Relaxed structures: Im-3m V(100) on Pm-3m NdB6(111)

10 cells of V(100) on 3 of NdB6(111), with [010] along [10-1]; the film is strained by +1.7% and −2.1% in the plane and +0.3% along its normal. The learned potential PET-MAD placed the film on the substrate, for up to three pairs of terminations. DFT then relaxed up to 6 Å on each side of the interface, with the rest of the substrate held and the rest of the film rigid, and the same atoms of each slab alone.

The interface (B90Nd15V80), relaxed in r2SCAN+rVV10:
185
Lattice="5.8326 0 0 -2.9163 15.1534 0 0 0 35.84" pbc="T T F"
B 0.806 0.465 6.795
B 5.028 0.463 6.801
B 2.919 4.123 6.798
B 2.112 5.514 6.801
B 3.723 5.516 6.795
B 0.003 9.175 6.798
B -0.804 10.566 6.801
B 0.806 10.567 6.795
B 2.919 14.226 6.798
Nd -0.007 3.367 7.211
Nd 2.909 8.418 7.211
Nd -0.007 13.469 7.211
B 2.059 1.19 7.54
B 3.775 1.189 7.541
B 2.917 2.673 7.536
B -0.858 6.241 7.54
B 0.859 6.24 7.541
B 0 7.724 7.536
B -2.057 11.292 7.541
B 2.059 11.292 7.54
B 2.917 12.775 7.536
B 2.916 0.687 9.022
B 2.05 2.186 9.019
B 3.78 2.185 9.021
B -0.001 5.738 9.022
B -0.867 7.237 9.019
B 0.864 7.236 9.021
B 2.916 10.789 9.022
B -2.053 12.287 9.021
B 2.05 12.288 9.019
Nd 2.919 5.046 9.575
Nd 0.002 10.098 9.575
Nd -2.914 15.149 9.575
B 0.876 2.863 9.999
B 4.954 2.863 10
B -0.003 4.383 10.001
B 2.037 7.915 10
B 3.792 7.914 9.999
B 2.913 9.434 10.001
B -0.879 12.966 10
B 0.876 12.966 9.999
B -0.003 14.485 10.001
B 0.001 2.361 11.442
B 0.872 3.872 11.441
B 4.959 3.873 11.442
B 2.917 7.412 11.442
B 2.043 8.924 11.442
B 3.789 8.923 11.441
B 0.001 12.463 11.442
B -0.874 13.975 11.442
B 0.872 13.974 11.441
Nd 2.916 1.684 11.961
Nd 0 6.735 11.961
Nd 2.916 11.786 11.961
B -0.003 1.011 12.422
B 2.039 4.522 12.401
B 3.784 4.524 12.4
B 2.9 6.044 12.373
B -0.873 9.625 12.39
B 0.884 9.622 12.386
B 0.005 11.137 12.411
B -2.031 14.648 12.428
B 2.043 14.633 12.431
B 2.029 5.557 13.807
B 3.785 5.568 13.783
B 0.02 9.107 13.794
B 0.91 10.628 13.831
B 0.882 0.531 13.863
B 4.944 0.503 13.864
B 2.924 4.032 13.855
B -0.859 10.613 13.852
B 2.952 14.124 13.88
Nd 2.881 8.423 14.226
Nd -0.019 3.41 14.431
Nd 0.015 13.489 14.433
B -0.893 6.28 14.7
B 0.859 6.251 14.737
B 0.011 7.758 14.72
B 2.1 11.246 14.839
B 2.034 1.216 14.866
B 3.792 1.18 14.87
B 2.943 2.719 14.893
B -2.005 11.238 14.88
B 3.012 12.783 14.907
B -0.106 5.741 16.126
B -0.99 7.297 16.148
B 0.841 7.272 16.213
B 2.036 12.291 16.25
B 2.831 0.642 16.335
B 2 2.228 16.34
B 3.82 2.195 16.377
B 2.869 10.745 16.392
B -1.982 12.199 16.44
Nd 5.672 0.004 16.509
Nd 2.826 5.221 16.479
Nd -0.087 9.866 16.482
B 3.483 8 16.721
B 0.823 3.078 17.133
B 0.854 13.021 17.075
B -0.144 4.489 17.167
B 1.953 7.866 17.407
B -0.098 14.452 17.359
B 2.766 9.418 17.478
B 4.99 2.922 17.587
B -0.725 12.706 17.588
V 0.211 6.64 18.21
V 3.497 1.523 18.498
V 1.292 11.316 18.491
V 3.925 7.695 18.694
V -1.907 10.874 18.678
V 0.976 1.696 18.809
V 1.026 4.259 18.982
V 4.064 4.598 18.964
V -1.932 13.852 19.015
V 1.037 13.772 19.08
V 2.112 9.061 19.678
V -0.572 9.206 20.033
V 2.219 6.231 20.061
V 5.116 2.981 20.217
V -0.586 12.201 20.213
V 2.274 0.042 20.339
V 5.208 0.115 20.3
V 2.364 12.11 20.296
V 2.299 2.983 20.365
V -0.659 6.044 20.387
V 0.677 7.62 21.602
V 3.536 7.637 21.587
V 0.731 10.534 21.566
V 3.675 10.537 21.59
V 0.68 1.464 21.737
V 3.608 1.487 21.721
V 0.739 4.543 21.778
V 3.6 4.579 21.761
V -2.159 13.608 21.785
V 0.747 13.592 21.806
V -0.833 9.038 23.103
V 2.097 9.04 23.112
V 2.091 3.015 23.221
V 5.01 3.004 23.24
V -0.826 6.042 23.197
V 2.088 6.07 23.178
V -0.792 12.034 23.221
V 2.13 12.023 23.212
V 2.104 15.088 23.232
V -0.805 15.088 23.255
V 0.617 1.451 24.666
V 3.533 1.451 24.666
V 0.617 4.482 24.666
V 3.533 4.482 24.666
V 0.617 7.513 24.666
V 3.533 7.513 24.666
V 0.617 10.543 24.666
V 3.533 10.543 24.666
V -2.299 13.574 24.666
V 0.617 13.574 24.666
V 2.075 2.966 26.193
V 4.991 2.966 26.193
V -0.842 5.996 26.193
V 2.075 5.996 26.193
V -0.842 9.027 26.193
V 2.075 9.027 26.193
V -0.842 12.058 26.193
V 2.075 12.058 26.193
V -0.841 15.089 26.193
V 2.075 15.089 26.193
V 0.617 1.447 27.695
V 3.533 1.447 27.695
V 0.617 4.478 27.695
V 3.533 4.478 27.695
V 0.617 7.509 27.695
V 3.533 7.509 27.695
V 0.617 10.539 27.695
V 3.533 10.539 27.695
V -2.299 13.57 27.695
V 0.617 13.57 27.695
V 2.073 2.96 29.038
V 4.989 2.96 29.038
V -0.844 5.99 29.038
V 2.073 5.99 29.038
V -0.843 9.021 29.038
V 2.073 9.021 29.038
V -0.843 12.052 29.038
V 2.073 12.052 29.038
V -0.844 15.083 29.038
V 2.073 15.083 29.038

The strained slab of Im-3m V(100) alone (V80), relaxed in r2SCAN+rVV10:
80
Lattice="5.8326 0 0 -2.9163 15.1534 0 0 0 24" pbc="T T F"
V 0.75 1.485 6.937
V 3.667 1.485 6.937
V 0.75 4.516 6.937
V 3.667 4.516 6.937
V 0.75 7.546 6.937
V 3.667 7.546 6.937
V 0.75 10.577 6.937
V 3.667 10.577 6.937
V -2.166 13.608 6.937
V 0.75 13.608 6.937
V 2.21 3.002 8.237
V 5.126 3.002 8.237
V -0.706 6.033 8.237
V 2.21 6.033 8.237
V -0.706 9.063 8.237
V 2.21 9.063 8.237
V -0.706 12.094 8.237
V 2.21 12.094 8.237
V -0.706 15.125 8.237
V 2.21 15.125 8.237
V 0.753 1.488 9.727
V 3.669 1.488 9.727
V 0.753 4.519 9.727
V 3.669 4.519 9.727
V 0.753 7.55 9.727
V 3.669 7.55 9.727
V 0.753 10.58 9.727
V 3.669 10.58 9.727
V -2.163 13.611 9.727
V 0.753 13.611 9.727
V 2.212 3.005 11.261
V 5.128 3.005 11.261
V -0.704 6.035 11.261
V 2.212 6.035 11.261
V -0.704 9.066 11.261
V 2.212 9.066 11.261
V -0.704 12.097 11.261
V 2.212 12.097 11.261
V -0.704 15.128 11.261
V 2.212 15.128 11.261
V 0.754 1.49 12.724
V 3.67 1.49 12.724
V 0.754 4.521 12.724
V 3.67 4.521 12.724
V 0.754 7.551 12.724
V 3.67 7.551 12.724
V 0.754 10.582 12.724
V 3.67 10.582 12.724
V -2.162 13.613 12.724
V 0.754 13.613 12.724
V 2.212 3.004 14.25
V 5.128 3.004 14.25
V -0.705 6.035 14.25
V 2.212 6.035 14.25
V -0.704 9.066 14.25
V 2.212 9.066 14.25
V -0.705 12.096 14.25
V 2.212 12.096 14.25
V -0.704 15.127 14.25
V 2.212 15.127 14.25
V 0.754 1.486 15.752
V 3.67 1.486 15.752
V 0.754 4.517 15.752
V 3.67 4.517 15.752
V 0.754 7.547 15.752
V 3.67 7.547 15.752
V 0.754 10.578 15.752
V 3.67 10.578 15.752
V -2.162 13.609 15.752
V 0.754 13.609 15.752
V 2.21 2.998 17.095
V 5.126 2.998 17.095
V -0.707 6.029 17.095
V 2.21 6.029 17.095
V -0.706 9.06 17.095
V 2.21 9.06 17.095
V -0.706 12.09 17.095
V 2.21 12.09 17.095
V -0.707 15.121 17.095
V 2.21 15.121 17.095
